Relaxed surfaces of Cs2Se2S (Pmc21)

Miller indices refer to the conventional cell with roughly a = 7.9 Å, b = 11.4 Å, c = 8.3 Å. A slab's termination, or an adsorbate's site, needn't be the most stable one. Unless it was free, the lattice is the bulk crystal's, which may come from another functional.

A (001) slab (16 Cs, 8 S and 16 Se atoms), relaxed in r2SCAN with the first 18 atoms held:
40
Lattice="7.9206 0 0 0 11.398 0 0 0 31.5248" pbc="T T F"
Se 0 2.406 12.397
Cs 3.96 4.594 12.546
Cs 0 10.2 12.763
S 2.19 7.541 13.605
S 5.731 7.541 13.605
Se 1.884 1.889 13.747
Se 6.037 1.889 13.747
Cs 0 4.919 15.033
Cs 3.96 10.452 14.973
Se 3.96 3.331 16.492
Se 0 8.992 16.548
Cs 3.96 6.804 16.697
Cs 0 1.198 16.914
S 2.19 3.857 17.756
S 5.731 3.857 17.756
Se 1.884 9.509 17.898
Se 6.037 9.509 17.898
Cs 3.96 0.946 19.124
Se 3.96 3.464 8.301
Se 0 9.176 8.315
Cs 3.96 6.934 8.447
Cs 0 1.33 8.612
S 2.182 3.932 9.543
S 5.738 3.932 9.543
Se 1.895 9.612 9.652
Se 6.025 9.612 9.652
Cs 0 6.521 10.737
Cs 3.96 0.965 10.752
Se 3.96 8.091 12.353
Cs 0 6.472 19.092
Se 3.96 8.015 20.664
Se 0 2.318 20.798
Cs 3.96 4.555 20.783
Cs 0 10.162 20.979
S 2.181 7.502 21.928
S 5.739 7.502 21.928
Se 1.899 1.846 22.146
Se 6.021 1.846 22.146
Cs 0 4.887 23.158
Cs 3.96 10.289 23.229

A (110) slab (16 Cs, 8 S and 16 Se atoms), relaxed in r2SCAN:
40
Lattice="8.3021 0 0 0 13.8798 0 0 0 28.4985" pbc="T T F"
Se 8.219 13.217 8.28
Cs 0.868 2.869 8.367
Cs 0.869 9.642 8.437
S 8.105 6.267 8.488
Se 6.803 4.955 9.717
Se 6.808 11.919 9.652
Cs 3.01 12.926 10.316
Cs 2.842 6.041 10.369
Se 3.907 2.609 10.451
S 3.701 9.483 10.633
S 8.026 4.431 11.509
Se 8.103 11.309 11.547
Cs 7.062 1.013 11.629
Cs 6.837 7.883 11.572
Se 2.525 2.03 12.297
Se 2.439 8.878 12.376
S 3.733 7.437 13.505
Se 3.85 0.522 13.582
Cs 5.106 10.832 13.695
Cs 5.19 4.032 13.774
Cs 1.039 5.328 14.725
Cs 0.954 12.408 14.803
Se 8.001 8.838 14.917
S 7.884 1.923 14.993
Se 6.59 0.482 16.123
Se 6.676 7.33 16.201
Cs 2.686 1.477 16.926
Cs 2.911 8.347 16.87
S 3.875 4.929 16.989
Se 3.952 11.931 16.952
S 7.852 13.757 17.866
Se 8.058 6.751 18.048
Cs 6.993 3.319 18.13
Cs 7.161 10.314 18.183
Se 2.652 4.405 18.781
Se 2.657 11.321 18.846
S 3.954 3.093 20.01
Cs 5.019 6.491 20.132
Cs 5.02 13.597 20.062
Se 4.068 10.023 20.219

A (111) slab (16 Cs, 8 S and 16 Se atoms), relaxed in r2SCAN with the first 14 atoms held:
40
Lattice="11.4743 0 0 5.4675 12.7576 0 0 0 25.7395" pbc="T T F"
S 15.186 11.424 11.311
Se 12.477 5.006 11.493
Cs 7.171 10.382 11.743
Cs 4.594 4.019 11.918
S 6.715 6.845 12.216
Cs 11.93 1.418 12.318
Se 4.006 0.344 12.356
Cs 14.707 7.927 12.429
Cs 10.175 7.12 13.31
Cs 7.598 0.591 13.402
S 12.163 10.001 14.142
Se 9.61 3.656 14.178
Se 10.026 10.287 14.744
Se 7.333 3.925 14.795
Cs 4.783 9.788 8.277
Cs 2.029 3.284 8.368
S 0.639 0.107 9.124
Se 3.545 6.458 9.102
Se 9.942 0.14 9.642
Se 12.722 6.532 9.681
Se 6.659 1.512 9.919
S 9.203 7.953 9.954
Se 4.381 0.94 10.091
Se 7.082 7.339 10.073
Cs 8.913 4.405 10.455
Cs 11.624 10.637 10.497
S 3.623 5.491 15
Se 6.557 11.796 15.045
Se 12.97 4.797 15.07
Se 15.764 11.093 15.176
Cs 6.33 8.227 15.657
Cs 3.571 2.083 15.762
S 9.782 8.9 16.495
Se 7.083 2.557 16.738
Cs 13.233 7.722 16.859
Cs 10.638 1.354 16.987
S 12.651 4.242 17.221
Cs 12.011 11.65 17.225
Cs 9.406 5.427 17.252
Se 15.438 10.523 17.465

A (112) slab (24 Cs, 12 S and 24 Se atoms), relaxed in r2SCAN with the first 25 atoms held:
60
Lattice="13.8798 0 0 4.84 15.4321 0 0 0 27.8844" pbc="T T F"
S 11.277 13.517 12.134
Cs 15.392 7.95 12.25
Se 4.364 13.339 12.19
Cs 8.376 7.789 12.404
Cs 10.843 3.98 12.594
Cs 4.04 4.028 12.696
Cs 7.847 1.297 12.928
Cs 0.983 1.225 13.139
Se 4.365 9.731 13.143
Se 11.336 9.719 13.202
Cs 14.68 12.494 13.175
Cs 7.877 12.606 13.175
Se 11.986 7.44 13.349
S 4.943 7.573 13.265
S 4.417 0.536 13.698
Se 11.254 0.515 13.854
S 16.803 10.024 14.829
Se 9.836 10.048 15.014
Se 7.384 5.171 15.224
Se 14.355 5.22 15.188
S 1.917 3.567 15.633
Se 8.884 3.39 15.689
Cs 10.873 13.433 15.749
Cs 17.736 13.272 15.903
Cs 6.323 9.463 16.094
Se 7.553 9.62 8.365
Se 14.464 9.634 8.382
Se 8.921 7.752 8.802
S 15.837 7.948 8.789
Cs 6.305 2.029 8.969
Cs 13.132 2.033 9.075
Cs 12.452 7.064 9.55
Cs 17.349 11.151 9.481
Cs 5.385 7.083 9.597
Se 1.965 4.269 9.702
Se 8.834 4.319 9.679
Cs 10.484 11.108 9.658
S 9.658 2.247 9.837
Se 2.767 2.042 9.864
S 13.855 10.466 10.358
Se 6.859 10.479 10.463
S 7.334 4.487 11.333
Se 14.313 4.516 11.507
Se 9.824 15.144 11.714
Se 16.743 15.103 11.749
Cs 13.515 9.419 16.014
Cs 3.311 6.688 16.396
Cs 10.313 6.616 16.556
Cs 5.528 2.529 16.694
Cs 12.671 2.642 16.83
S 14.248 13.006 16.825
Se 13.634 15.162 16.825
Se 7.384 12.919 16.895
Se 6.65 15.182 16.979
S 13.772 6.052 17.183
Se 6.757 6.031 17.357
S 12.173 15.355 18.516
Se 5.217 15.343 18.867
Cs 15.396 14.543 19.614
Cs 8.772 14.619 19.608
